Relaxed crystal structures

CuMo2O7 (P2/c), relaxed in r2SCAN:
{"group": "P2/c", "cell": {"a": 10.987, "b": 7.842, "c": 10.591, "beta": 91.2}, "sites": [["Cu", "2e", 0, 0.0473, 0.25], ["Cu", "4g", 0.364, 0.4389, 0.9291], ["Mo", "4g", 0.0103, 0.2978, 0.5314], ["Mo", "4g", 0.33, 0.2508, 0.6411], ["Mo", "4g", 0.343, 0.2042, 0.2082], ["O", "2f", 0.5, 0.1193, 0.25], ["O", "4g", 0.0042, 0.2224, 0.1224], ["O", "4g", 0.0336, 0.1271, 0.8739], ["O", "4g", 0.0943, 0.4617, 0.939], ["O", "4g", 0.1707, 0.3076, 0.6063], ["O", "4g", 0.2205, 0.0886, 0.2591], ["O", "4g", 0.3152, 0.284, 0.0551], ["O", "4g", 0.3472, 0.3885, 0.3042], ["O", "4g", 0.3633, 0.2616, 0.8034], ["O", "4g", 0.3647, 0.051, 0.5857], ["O", "4g", 0.4185, 0.4, 0.5574]]}
